Relaxed structures from a DFT study of H on S's site in free-standing monolayer GaS

They can include metastable forms and reference structures, such as a clean host or a free molecule. Learned potentials proposed many of the starting structures, and made any amorphous part.

A slab (Ga72HS71, charge +2, net moment 1 μB), relaxed in r2SCAN+rVV10:
144
Lattice="21.4627 0 0 -10.7314 18.5873 0 0 0 21" pbc="T T F"
S 0 2.072 8.127
S 3.575 2.066 8.226
S 17.887 2.066 8.227
S -1.786 5.188 8.205
S 1.786 5.188 8.204
S 0 8.284 8.236
S 3.579 8.266 8.248
S 10.731 14.435 8.248
S -8.924 17.528 8.206
S 8.923 17.527 8.206
S -5.364 17.558 8.247
S 5.364 17.557 8.247
S 7.142 2.069 8.277
S 10.732 2.068 8.284
S 14.32 2.07 8.275
S 5.359 5.16 8.267
S 8.937 5.155 8.316
S 12.527 5.155 8.309
S 16.102 5.16 8.262
S -3.579 8.266 8.25
S 7.146 8.258 8.284
S 10.732 8.256 8.315
S 14.315 8.256 8.277
S -5.37 11.357 8.262
S -1.796 11.369 8.287
S 1.796 11.369 8.284
S 5.369 11.357 8.258
S 8.939 11.352 8.27
S 12.522 11.351 8.268
S -7.155 14.448 8.256
S 7.155 14.447 8.255
S -3.585 14.466 8.282
S 0 14.474 8.317
S 3.585 14.465 8.282
S -1.791 17.571 8.272
S 1.791 17.572 8.274
Ga -0.001 0.016 9.131
Ga -1.772 3.112 9.224
Ga 1.771 3.112 9.222
Ga 3.577 0.001 9.296
Ga 7.144 0.003 9.344
Ga 14.319 0.006 9.343
Ga 17.885 0.001 9.296
Ga 5.348 3.097 9.337
Ga 16.114 3.099 9.336
Ga -3.57 6.201 9.316
Ga 0 6.216 9.29
Ga 3.567 6.204 9.316
Ga 7.134 6.195 9.349
Ga 14.328 6.195 9.349
Ga -5.358 9.295 9.342
Ga -1.792 9.287 9.326
Ga 1.792 9.288 9.326
Ga 5.353 9.299 9.343
Ga 8.929 9.297 9.349
Ga 12.537 9.296 9.35
Ga -3.597 12.396 9.34
Ga 0.001 12.391 9.334
Ga 3.597 12.395 9.339
Ga 7.151 12.386 9.341
Ga 10.732 12.374 9.338
Ga 14.309 12.386 9.341
Ga -5.383 15.5 9.334
Ga -1.807 15.516 9.343
Ga 1.807 15.515 9.343
Ga 5.382 15.5 9.333
Ga 8.946 15.467 9.311
Ga 12.516 15.467 9.311
Ga 10.731 0.005 9.355
Ga 8.936 3.076 9.361
Ga 12.529 3.079 9.361
Ga 10.734 6.185 9.355
Ga 10.73 18.265 11.556
Ga 3.551 0.01 11.731
Ga 17.911 0.01 11.731
Ga -1.687 3.151 11.66
Ga 1.69 3.153 11.659
Ga -0.001 6.231 11.729
Ga 7.129 0.007 11.782
Ga 10.731 0.007 11.793
Ga 14.334 0.01 11.781
Ga 5.295 3.096 11.78
Ga 8.921 3.075 11.802
Ga 12.544 3.078 11.802
Ga 16.166 3.099 11.779
Ga -3.562 6.192 11.757
Ga 3.56 6.195 11.758
Ga 7.127 6.189 11.791
Ga 10.734 6.181 11.802
Ga 14.336 6.19 11.79
Ga -5.354 9.29 11.782
Ga -1.792 9.288 11.765
Ga 1.792 9.289 11.765
Ga 5.349 9.294 11.781
Ga 8.926 9.293 11.791
Ga 12.54 9.292 11.791
Ga -3.599 12.399 11.78
Ga 0.001 12.392 11.782
Ga 3.599 12.398 11.78
Ga 7.152 12.384 11.78
Ga 10.732 12.367 11.779
Ga 14.308 12.384 11.781
Ga 8.947 15.442 11.758
Ga 12.515 15.442 11.758
Ga -5.39 15.51 11.772
Ga -1.81 15.519 11.787
Ga 1.81 15.519 11.786
Ga 5.389 15.51 11.771
H -0.002 2.561 12.111
S 3.413 2.071 12.801
S 18.048 2.071 12.8
S -1.746 5.143 12.813
S 1.746 5.143 12.814
S 8.927 5.155 12.841
S 12.537 5.155 12.846
S -3.562 8.247 12.849
S 0 8.267 12.837
S 10.732 8.259 12.832
S -1.796 11.363 12.823
S 1.796 11.362 12.826
S 10.731 14.441 12.85
S -3.597 14.473 12.838
S 0 14.473 12.808
S 3.598 14.472 12.837
S -8.982 17.57 12.821
S -5.412 17.578 12.844
S 5.411 17.578 12.843
S 8.981 17.569 12.821
S 7.093 2.068 12.859
S 10.732 2.066 12.873
S 14.37 2.069 12.86
S 5.326 5.155 12.851
S 16.135 5.155 12.854
S 3.561 8.248 12.852
S 7.137 8.255 12.853
S 14.324 8.254 12.86
S -5.368 11.356 12.862
S 5.368 11.357 12.866
S 8.939 11.356 12.859
S 12.523 11.355 12.861
S -7.166 14.462 12.854
S 7.165 14.462 12.854
S -1.805 17.574 12.863
S 1.805 17.574 12.86

A slab (Ga72HS71, charge +1), relaxed in r2SCAN+rVV10:
144
Lattice="21.4627 0 0 -10.7314 18.5873 0 0 0 21" pbc="T T F"
S 0.002 2.074 8.126
S 3.578 2.067 8.226
S 17.887 2.067 8.227
S -1.786 5.191 8.209
S 1.788 5.191 8.212
S 0.001 8.291 8.239
S -8.92 17.527 8.208
S 8.923 17.526 8.205
S 5.361 17.555 8.249
S 7.148 2.072 8.283
S 10.732 2.072 8.289
S 14.316 2.072 8.278
S 5.366 5.164 8.265
S 8.943 5.16 8.284
S 12.521 5.161 8.283
S 16.098 5.165 8.261
S -3.576 8.271 8.26
S 3.578 8.272 8.259
S 7.153 8.255 8.277
S 10.732 8.251 8.281
S 14.311 8.256 8.274
S 8.941 11.345 8.271
S 12.523 11.345 8.271
S -5.364 11.359 8.27
S -1.789 11.376 8.264
S 1.791 11.376 8.265
S 5.366 11.359 8.271
S -7.149 14.446 8.261
S 7.151 14.446 8.26
S 10.732 14.433 8.252
S -3.576 14.465 8.27
S 0.001 14.471 8.272
S 3.577 14.464 8.268
S -5.359 17.555 8.252
S -1.787 17.565 8.275
S 1.788 17.564 8.274
Ga 0.001 0.016 9.125
Ga -1.771 3.114 9.221
Ga 1.777 3.114 9.226
Ga 3.585 0.002 9.296
Ga 7.156 0.003 9.346
Ga 14.308 0.003 9.342
Ga 17.88 -0.001 9.293
Ga 5.354 3.104 9.337
Ga 16.108 3.104 9.333
Ga -3.576 6.206 9.317
Ga 0.001 6.228 9.292
Ga 3.579 6.207 9.319
Ga 14.31 6.194 9.349
Ga -5.366 9.294 9.344
Ga -1.788 9.312 9.33
Ga 1.79 9.311 9.331
Ga 5.367 9.294 9.345
Ga -3.577 12.399 9.344
Ga 0.001 12.405 9.343
Ga 3.579 12.4 9.344
Ga 7.155 12.379 9.343
Ga 10.732 12.365 9.34
Ga 14.31 12.379 9.343
Ga -5.364 15.491 9.336
Ga -1.788 15.499 9.349
Ga 1.789 15.499 9.348
Ga 5.365 15.491 9.334
Ga 8.944 15.463 9.311
Ga 12.521 15.462 9.312
Ga 10.732 0.005 9.357
Ga 8.941 3.101 9.362
Ga 12.523 3.1 9.36
Ga 7.155 6.193 9.352
Ga 10.732 6.19 9.36
Ga 8.943 9.281 9.353
Ga 12.521 9.281 9.352
Ga 10.733 18.264 11.548
Ga 3.559 0.011 11.73
Ga 17.907 0.009 11.727
Ga -1.689 3.155 11.658
Ga 1.688 3.151 11.661
Ga 0.001 6.241 11.73
Ga 7.141 0.007 11.783
Ga 10.732 0.006 11.795
Ga 14.324 0.007 11.78
Ga 5.301 3.104 11.779
Ga 8.926 3.099 11.801
Ga 12.538 3.099 11.799
Ga 16.16 3.104 11.774
Ga -3.568 6.197 11.756
Ga 3.57 6.199 11.759
Ga 7.146 6.188 11.791
Ga 10.732 6.186 11.799
Ga 14.317 6.188 11.788
Ga -5.362 9.29 11.783
Ga -1.787 9.312 11.768
Ga 1.79 9.312 11.769
Ga 5.363 9.29 11.784
Ga 8.94 9.277 11.792
Ga 12.524 9.277 11.791
Ga -3.579 12.402 11.782
Ga 0.001 12.406 11.781
Ga 3.581 12.403 11.782
Ga 7.156 12.378 11.782
Ga 10.732 12.358 11.779
Ga 14.309 12.378 11.782
Ga 8.945 15.439 11.756
Ga 12.519 15.438 11.757
Ga -5.371 15.501 11.773
Ga -1.791 15.503 11.787
Ga 1.792 15.502 11.786
Ga 5.372 15.501 11.771
H 0.003 2.565 12.125
S 3.415 2.072 12.801
S 18.048 2.072 12.794
S -1.747 5.145 12.81
S 1.749 5.146 12.808
S -3.56 8.251 12.844
S 0.001 8.273 12.84
S 3.562 8.253 12.847
S 10.732 14.44 12.846
S 7.163 14.463 12.85
S -8.981 17.571 12.814
S -5.408 17.577 12.841
S 5.41 17.577 12.837
S 8.983 17.572 12.814
S 7.097 2.072 12.853
S 10.733 2.071 12.868
S 14.367 2.071 12.851
S 5.333 5.158 12.854
S 8.933 5.161 12.874
S 12.532 5.161 12.871
S 16.13 5.158 12.851
S 7.144 8.252 12.864
S 10.732 8.254 12.869
S 14.32 8.252 12.863
S 8.941 11.349 12.862
S 12.523 11.349 12.861
S -5.363 11.358 12.858
S -1.789 11.369 12.853
S 1.791 11.37 12.853
S 5.365 11.359 12.858
S -7.161 14.462 12.851
S -3.589 14.472 12.856
S 0.001 14.471 12.86
S 3.591 14.473 12.855
S -1.801 17.568 12.864
S 1.804 17.569 12.862

A slab (Ga72HS71, net moment 1 μB), relaxed in r2SCAN+rVV10:
144
Lattice="21.4627 0 0 -10.7314 18.5873 0 0 0 21" pbc="T T F"
S 0.051 2.064 8.13
S 3.604 2.077 8.196
S 1.809 5.199 8.189
S 5.389 5.174 8.232
S 0 8.271 8.242
S 3.587 8.284 8.229
S 7.171 8.268 8.245
S 5.365 11.367 8.239
S 7.142 14.452 8.241
S 10.731 14.452 8.244
S -8.931 17.546 8.204
S 5.347 17.549 8.25
S 8.905 17.538 8.2
S -5.367 17.558 8.242
S 7.168 2.072 8.254
S 10.745 2.068 8.273
S 14.327 2.064 8.282
S 17.906 2.051 8.27
S -1.765 5.149 8.261
S 16.117 5.149 8.281
S 8.966 5.165 8.26
S 12.542 5.159 8.28
S -3.568 8.241 8.282
S 10.751 8.258 8.268
S 14.325 8.25 8.284
S -5.365 11.349 8.283
S -1.798 11.36 8.263
S 1.78 11.366 8.25
S 8.951 11.358 8.251
S 12.53 11.352 8.269
S -7.16 14.454 8.266
S -3.587 14.458 8.264
S -0.014 14.46 8.261
S 3.563 14.458 8.252
S -1.795 17.559 8.262
S 1.778 17.557 8.264
Ga 21.45 0.006 9.207
Ga 1.816 3.125 9.247
Ga 3.572 0.02 9.289
Ga 7.145 0.006 9.328
Ga 10.723 0.001 9.342
Ga -1.708 3.053 9.271
Ga 5.37 3.108 9.307
Ga 8.952 3.102 9.338
Ga 0.029 6.203 9.31
Ga 3.594 6.214 9.288
Ga 7.172 6.203 9.319
Ga 10.75 6.194 9.345
Ga -1.782 9.294 9.337
Ga 1.791 9.298 9.315
Ga 5.376 9.303 9.311
Ga 8.956 9.295 9.329
Ga 12.535 9.289 9.349
Ga -7.153 12.393 9.349
Ga -3.58 12.395 9.345
Ga -0.008 12.394 9.332
Ga 3.573 12.391 9.321
Ga 7.155 12.389 9.317
Ga 10.737 12.391 9.329
Ga -8.953 15.503 9.32
Ga -5.375 15.498 9.332
Ga -1.801 15.494 9.337
Ga 1.777 15.49 9.333
Ga 5.355 15.484 9.322
Ga 8.936 15.485 9.304
Ga 3.569 18.58 9.341
Ga 7.142 18.565 9.329
Ga 12.535 3.094 9.353
Ga 16.125 3.087 9.357
Ga -3.55 6.171 9.353
Ga 14.332 6.185 9.358
Ga -5.35 9.282 9.359
Ga 3.508 0.046 11.723
Ga 21.243 0.08 11.652
Ga -1.574 2.851 11.709
Ga 5.333 3.117 11.747
Ga 1.768 3.223 11.687
Ga 0.022 6.187 11.748
Ga 3.61 6.238 11.726
Ga 5.379 9.308 11.748
Ga 8.923 15.467 11.741
Ga 7.116 0.013 11.765
Ga 10.709 0.001 11.779
Ga 8.936 3.102 11.775
Ga 12.537 3.092 11.791
Ga 16.155 3.076 11.795
Ga -3.512 6.115 11.79
Ga 7.172 6.203 11.756
Ga 10.75 6.193 11.782
Ga 14.341 6.179 11.797
Ga -5.343 9.272 11.797
Ga -1.783 9.288 11.774
Ga 1.788 9.292 11.754
Ga 8.956 9.296 11.766
Ga 12.537 9.29 11.787
Ga -7.163 12.411 11.787
Ga -3.586 12.4 11.782
Ga -0.013 12.393 11.77
Ga 3.569 12.387 11.759
Ga 7.151 12.385 11.754
Ga 10.737 12.395 11.766
Ga -5.396 15.515 11.769
Ga -1.812 15.497 11.775
Ga 1.77 15.488 11.771
Ga 5.348 15.477 11.761
Ga 12.469 15.558 11.758
Ga 3.56 18.578 11.778
Ga 7.119 18.552 11.77
H 0.295 2.699 12.269
S 17.973 2.022 12.834
S 3.494 2.111 12.792
S 7.121 2.081 12.832
S -1.693 5.004 12.777
S 1.842 5.231 12.821
S 5.373 5.182 12.816
S 8.95 5.168 12.846
S -3.541 8.21 12.849
S 0.004 8.25 12.833
S 3.594 8.286 12.821
S 7.161 8.268 12.83
S -1.797 11.358 12.849
S 1.78 11.356 12.833
S 5.365 11.362 12.832
S 8.944 11.363 12.835
S 3.56 14.448 12.837
S 7.138 14.442 12.829
S -7.197 14.504 12.836
S -3.607 14.474 12.847
S -0.021 14.459 12.845
S 10.717 14.469 12.829
S 8.895 17.511 12.836
S -5.436 17.593 12.82
S -1.825 17.566 12.845
S -9.082 17.691 12.753
S 10.727 2.067 12.852
S 14.336 2.053 12.855
S 16.137 5.137 12.87
S 12.539 5.158 12.863
S 14.324 8.25 12.866
S 10.741 8.262 12.851
S -5.369 11.359 12.855
S 12.519 11.363 12.855
S 5.335 17.532 12.851
S 1.765 17.552 12.851

A slab (Ga72HS71, net moment 1 μB), relaxed in r2SCAN+rVV10:
144
Lattice="21.4627 0 0 -10.7314 18.5873 0 0 0 21" pbc="T T F"
S 0.025 2.112 8.133
S 17.852 2.042 8.202
S 3.618 2.068 8.193
S 7.178 2.064 8.231
S 10.737 2.063 8.239
S 14.298 2.059 8.241
S -1.789 5.179 8.207
S 1.813 5.18 8.204
S 5.387 5.179 8.235
S 8.957 5.176 8.246
S 16.094 5.167 8.246
S 0.002 8.258 8.245
S 5.351 17.543 8.248
S -5.358 17.552 8.242
S 12.524 5.172 8.252
S -3.582 8.257 8.268
S 3.589 8.269 8.257
S 7.167 8.281 8.259
S 10.738 8.281 8.267
S 14.308 8.275 8.269
S -1.793 11.35 8.264
S -5.374 11.365 8.282
S 1.788 11.351 8.263
S 5.374 11.37 8.271
S 8.95 11.382 8.277
S 12.519 11.381 8.281
S -3.582 14.45 8.262
S -0.005 14.444 8.26
S 3.572 14.447 8.261
S -7.168 14.477 8.28
S 7.162 14.475 8.279
S 10.729 14.483 8.277
S -1.788 17.546 8.251
S 1.781 17.543 8.251
S -8.943 17.585 8.26
S 8.94 17.581 8.269
Ga 19.673 3.085 9.206
Ga 3.598 0.023 9.311
Ga 7.158 0.002 9.317
Ga 10.728 -0.001 9.321
Ga 17.859 0.001 9.328
Ga 0.001 0.092 9.271
Ga 1.826 3.109 9.255
Ga 5.39 3.105 9.291
Ga 8.956 3.104 9.312
Ga 12.518 3.101 9.318
Ga 16.089 3.095 9.305
Ga -3.57 6.182 9.323
Ga 0.015 6.182 9.294
Ga 3.589 6.195 9.312
Ga 7.17 6.21 9.32
Ga 10.739 6.209 9.328
Ga 14.311 6.203 9.329
Ga -5.364 9.296 9.349
Ga -1.785 9.283 9.334
Ga 1.789 9.283 9.331
Ga 5.373 9.301 9.338
Ga 8.95 9.313 9.342
Ga 12.524 9.311 9.347
Ga -3.575 12.389 9.344
Ga -0.003 12.38 9.337
Ga 3.573 12.385 9.34
Ga -5.362 15.497 9.336
Ga -1.792 15.482 9.332
Ga 1.782 15.48 9.332
Ga 5.354 15.487 9.338
Ga 3.566 18.582 9.321
Ga -7.157 12.412 9.357
Ga 7.157 12.408 9.35
Ga 10.733 12.42 9.355
Ga -8.952 15.528 9.351
Ga 8.947 15.52 9.354
Ga 3.579 0.024 11.749
Ga -0.116 0.314 11.707
Ga 19.632 2.868 11.651
Ga 1.883 3.018 11.695
Ga 5.418 3.108 11.728
Ga 8.961 3.104 11.749
Ga 16.067 3.093 11.742
Ga 0.005 6.113 11.728
Ga 7.151 0.002 11.756
Ga 12.512 3.1 11.754
Ga 17.921 6.116 11.761
Ga 3.578 6.16 11.752
Ga 7.17 6.21 11.757
Ga 10.74 6.209 11.766
Ga 14.315 6.201 11.767
Ga -5.354 9.277 11.787
Ga -1.781 9.255 11.771
Ga 1.78 9.255 11.768
Ga 5.366 9.287 11.776
Ga 8.95 9.314 11.78
Ga 12.526 9.312 11.785
Ga -7.163 12.425 11.795
Ga -3.575 12.381 11.781
Ga -0.006 12.368 11.775
Ga 3.566 12.373 11.777
Ga 7.156 12.411 11.788
Ga 10.733 12.431 11.793
Ga -5.368 15.498 11.773
Ga -1.795 15.479 11.769
Ga 1.777 15.475 11.769
Ga 5.347 15.48 11.775
Ga -8.982 15.591 11.787
Ga 8.951 15.552 11.792
Ga -0.009 18.585 11.758
Ga 3.556 18.579 11.76
Ga 7.104 18.574 11.77
H 0.691 2.011 12.284
S 17.825 2.046 12.836
S 3.662 2.079 12.823
S 7.184 2.07 12.824
S 10.734 2.064 12.832
S 14.288 2.059 12.829
S -1.739 4.972 12.756
S 1.787 5.071 12.797
S 16.1 5.146 12.831
S 5.386 5.162 12.82
S 8.953 5.168 12.831
S 12.525 5.164 12.835
S -3.558 8.201 12.837
S -0.002 8.183 12.824
S 3.575 8.227 12.835
S 7.163 8.268 12.846
S 10.736 8.272 12.85
S -1.789 11.326 12.848
S 1.779 11.324 12.845
S -0.009 14.439 12.844
S 3.562 14.439 12.848
S -7.182 14.516 12.846
S -3.583 14.452 12.848
S 1.771 17.545 12.836
S 5.329 17.54 12.849
S -5.375 17.565 12.834
S -1.797 17.551 12.833
S -9.038 17.722 12.774
S 8.947 17.65 12.832
S 14.31 8.26 12.854
S -5.368 11.359 12.853
S 5.365 11.357 12.85
S 8.947 11.381 12.859
S 12.517 11.381 12.863
S 7.156 14.488 12.852
S 10.727 14.507 12.867

A slab (Ga72HS71, net moment 1 μB), relaxed in r2SCAN+rVV10:
144
Lattice="21.4627 0 0 -10.7314 18.5873 0 0 0 21" pbc="T T F"
S 0.005 2.005 8.143
S -8.904 17.515 8.149
S 8.903 17.514 8.15
S 3.564 2.064 8.244
S -1.775 5.164 8.234
S 1.78 5.169 8.227
S -3.57 8.256 8.246
S 0.001 8.277 8.233
S 3.573 8.26 8.241
S -5.359 11.348 8.244
S 5.36 11.349 8.241
S 8.941 11.338 8.239
S 12.525 11.338 8.24
S -1.788 11.369 8.245
S 1.788 11.369 8.244
S -7.144 14.434 8.231
S 7.143 14.434 8.229
S 10.732 14.434 8.22
S -3.575 14.461 8.248
S 3.574 14.461 8.247
S -5.362 17.554 8.243
S 5.361 17.554 8.244
S 7.14 2.07 8.276
S 10.733 2.069 8.282
S 14.327 2.069 8.279
S 17.904 2.062 8.252
S 5.362 5.154 8.256
S 8.942 5.153 8.27
S 12.526 5.152 8.272
S 16.106 5.152 8.261
S 7.152 8.246 8.254
S 10.734 8.242 8.258
S 14.315 8.245 8.257
S -0.001 14.468 8.252
S -1.789 17.564 8.259
S 1.789 17.564 8.26
Ga 1.734 3.074 9.247
Ga 10.731 18.49 9.222
Ga -1.724 3.067 9.251
Ga 5.339 3.094 9.339
Ga 16.128 3.092 9.344
Ga -3.566 6.19 9.318
Ga 0.003 6.214 9.307
Ga 3.571 6.194 9.312
Ga 7.15 6.186 9.335
Ga 10.734 6.183 9.342
Ga 14.318 6.185 9.338
Ga -5.36 9.287 9.323
Ga -1.787 9.304 9.315
Ga 1.789 9.304 9.313
Ga 5.363 9.289 9.318
Ga 8.943 9.281 9.324
Ga 12.523 9.28 9.326
Ga -3.579 12.396 9.32
Ga 0 12.401 9.321
Ga 3.58 12.396 9.318
Ga 7.153 12.377 9.312
Ga 10.733 12.375 9.305
Ga 14.311 12.378 9.315
Ga -5.372 15.487 9.315
Ga -1.791 15.496 9.328
Ga 1.79 15.496 9.328
Ga 5.371 15.485 9.315
Ga 8.94 15.479 9.282
Ga 12.522 15.481 9.283
Ga -7.174 18.568 9.294
Ga -3.584 18.584 9.334
Ga 0 18.585 9.343
Ga 3.584 18.582 9.336
Ga 7.174 18.564 9.299
Ga 8.935 3.093 9.351
Ga 12.531 3.092 9.353
Ga 21.444 0.016 11.669
Ga -1.63 3.15 11.687
Ga 1.648 3.18 11.683
Ga 0.002 6.249 11.747
Ga 3.575 6.214 11.749
Ga 7.156 12.383 11.749
Ga 10.733 12.375 11.741
Ga 8.949 15.481 11.721
Ga 12.508 15.49 11.722
Ga -7.219 18.582 11.732
Ga 7.212 18.575 11.737
Ga 7.128 0.001 11.769
Ga 10.73 0 11.78
Ga 14.331 -0.001 11.771
Ga 5.279 3.097 11.779
Ga 8.918 3.092 11.789
Ga 12.546 3.091 11.791
Ga 16.188 3.093 11.784
Ga -3.566 6.204 11.755
Ga 7.145 6.184 11.773
Ga 10.734 6.182 11.78
Ga 14.323 6.182 11.776
Ga -5.362 9.293 11.76
Ga -1.79 9.317 11.753
Ga 1.791 9.317 11.751
Ga 5.366 9.296 11.755
Ga 8.943 9.281 11.761
Ga 12.524 9.281 11.763
Ga -3.585 12.405 11.758
Ga -0.001 12.408 11.758
Ga 3.584 12.404 11.756
Ga 14.307 12.385 11.752
Ga -5.387 15.497 11.754
Ga -1.797 15.501 11.766
Ga 1.794 15.5 11.766
Ga 5.384 15.494 11.753
H 0.021 2.842 12.26
S 3.399 2.076 12.793
S 7.092 2.068 12.842
S 14.371 2.065 12.845
S 18.066 2.069 12.798
S -1.763 5.181 12.818
S 1.777 5.2 12.821
S 5.339 5.164 12.842
S 16.129 5.16 12.847
S -3.566 8.267 12.83
S 0.001 8.297 12.832
S 3.572 8.273 12.828
S 7.148 8.255 12.835
S 10.733 8.252 12.841
S 14.318 8.254 12.839
S 8.944 11.349 12.825
S 12.52 11.349 12.827
S -5.365 11.358 12.831
S -1.792 11.378 12.831
S 1.792 11.377 12.829
S 5.366 11.358 12.829
S -7.166 14.45 12.817
S 7.162 14.444 12.817
S 10.731 14.443 12.796
S -3.591 14.471 12.831
S -0.001 14.471 12.836
S 3.588 14.469 12.831
S -8.985 17.543 12.795
S 8.97 17.526 12.803
S -5.412 17.572 12.819
S -1.804 17.564 12.846
S 1.8 17.563 12.846
S 5.404 17.567 12.822
S 10.731 2.066 12.852
S 8.934 5.159 12.855
S 12.532 5.158 12.857

A slab (Ga72HS71, net moment 1 μB), relaxed in HSE06:
144
Lattice="21.5908 0 0 -10.7954 18.6982 0 0 0 21" pbc="T T F"
S 0.053 2.075 8.133
S 3.624 2.09 8.196
S -1.775 5.182 8.248
S 1.82 5.231 8.18
S 5.42 5.204 8.231
S 0.001 8.321 8.235
S 3.609 8.333 8.224
S 7.213 8.316 8.241
S 1.792 11.436 8.244
S 5.398 11.434 8.234
S 9.004 11.425 8.246
S 3.585 14.545 8.248
S 7.186 14.538 8.237
S 10.796 14.539 8.239
S 8.959 17.642 8.192
S -8.982 17.651 8.198
S -5.4 17.665 8.242
S 5.382 17.655 8.247
S 7.208 2.085 8.254
S 10.807 2.081 8.269
S 14.413 2.077 8.277
S 18.012 2.063 8.262
S 9.018 5.195 8.256
S 12.616 5.189 8.274
S 16.213 5.179 8.274
S -3.589 8.291 8.272
S 10.814 8.306 8.261
S 14.41 8.299 8.275
S -5.397 11.418 8.273
S -1.807 11.429 8.254
S 12.604 11.42 8.261
S -7.203 14.542 8.26
S -3.608 14.546 8.257
S -0.013 14.549 8.255
S -1.807 17.665 8.259
S 1.789 17.663 8.259
Ga 21.579 0 9.19
Ga -1.721 3.076 9.248
Ga 1.83 3.149 9.239
Ga 3.592 0.02 9.281
Ga 7.188 0.007 9.318
Ga 10.788 0.001 9.329
Ga 5.4 3.127 9.3
Ga 9.004 3.12 9.327
Ga 12.609 3.112 9.34
Ga 16.221 3.105 9.343
Ga -3.571 6.209 9.335
Ga 0.03 6.24 9.293
Ga 7.214 6.239 9.308
Ga 10.813 6.23 9.33
Ga 14.417 6.222 9.341
Ga 3.614 6.251 9.275
Ga -5.383 9.338 9.339
Ga 9.009 9.35 9.315
Ga 12.609 9.344 9.332
Ga -1.793 9.351 9.319
Ga 1.803 9.355 9.3
Ga 5.409 9.358 9.298
Ga -7.195 12.467 9.332
Ga -3.601 12.47 9.327
Ga -0.008 12.469 9.317
Ga 3.596 12.466 9.308
Ga 7.198 12.463 9.304
Ga 10.801 12.464 9.314
Ga -9.006 15.595 9.307
Ga -5.406 15.591 9.319
Ga -1.811 15.587 9.323
Ga 1.788 15.583 9.32
Ga 5.388 15.577 9.31
Ga 8.99 15.578 9.291
Ga 3.592 18.692 9.328
Ga 7.189 18.677 9.315
Ga 3.527 0.046 11.74
Ga 21.381 0.056 11.66
Ga -1.609 2.896 11.709
Ga 1.771 3.244 11.702
Ga 3.629 6.274 11.737
Ga 7.159 0.013 11.78
Ga 10.774 0.001 11.79
Ga 5.36 3.134 11.764
Ga 8.988 3.121 11.789
Ga 12.61 3.109 11.801
Ga 16.249 3.093 11.806
Ga -3.535 6.157 11.795
Ga 0.022 6.225 11.756
Ga 7.213 6.239 11.769
Ga 10.813 6.229 11.792
Ga 14.426 6.216 11.803
Ga -5.376 9.328 11.801
Ga -1.794 9.346 11.779
Ga 1.799 9.349 11.763
Ga 12.611 9.345 11.793
Ga 5.411 9.363 11.759
Ga 9.009 9.35 11.776
Ga -7.205 12.483 11.794
Ga -3.607 12.475 11.789
Ga -0.012 12.467 11.778
Ga 3.592 12.461 11.769
Ga 7.193 12.458 11.765
Ga 10.8 12.467 11.775
Ga -5.428 15.607 11.78
Ga -1.822 15.59 11.785
Ga 1.782 15.581 11.782
Ga 5.382 15.57 11.772
Ga 8.975 15.558 11.753
Ga 12.546 15.647 11.769
Ga 3.583 18.689 11.789
Ga 7.17 18.666 11.78
H 0.289 2.72 12.273
S 18.081 2.039 12.835
S 3.51 2.123 12.8
S 7.163 2.094 12.837
S -1.707 5.044 12.78
S 5.402 5.213 12.821
S 9.003 5.199 12.85
S 1.85 5.265 12.825
S -3.564 8.263 12.845
S 0.004 8.301 12.831
S 3.615 8.335 12.823
S 7.204 8.317 12.833
S -1.807 11.426 12.847
S 1.791 11.424 12.834
S 5.397 11.429 12.835
S 8.998 11.43 12.836
S -0.02 14.546 12.846
S 3.583 14.536 12.839
S 7.181 14.527 12.832
S -7.237 14.585 12.836
S -3.627 14.56 12.848
S 10.782 14.552 12.831
S 8.95 17.613 12.842
S -5.467 17.697 12.825
S -1.834 17.67 12.848
S -9.13 17.784 12.763
S 10.791 2.079 12.855
S 14.42 2.065 12.857
S 12.614 5.189 12.863
S 16.234 5.169 12.867
S 10.805 8.31 12.851
S 14.41 8.299 12.863
S -5.4 11.426 12.852
S 12.594 11.429 12.853
S 5.373 17.64 12.85
S 1.778 17.657 12.853
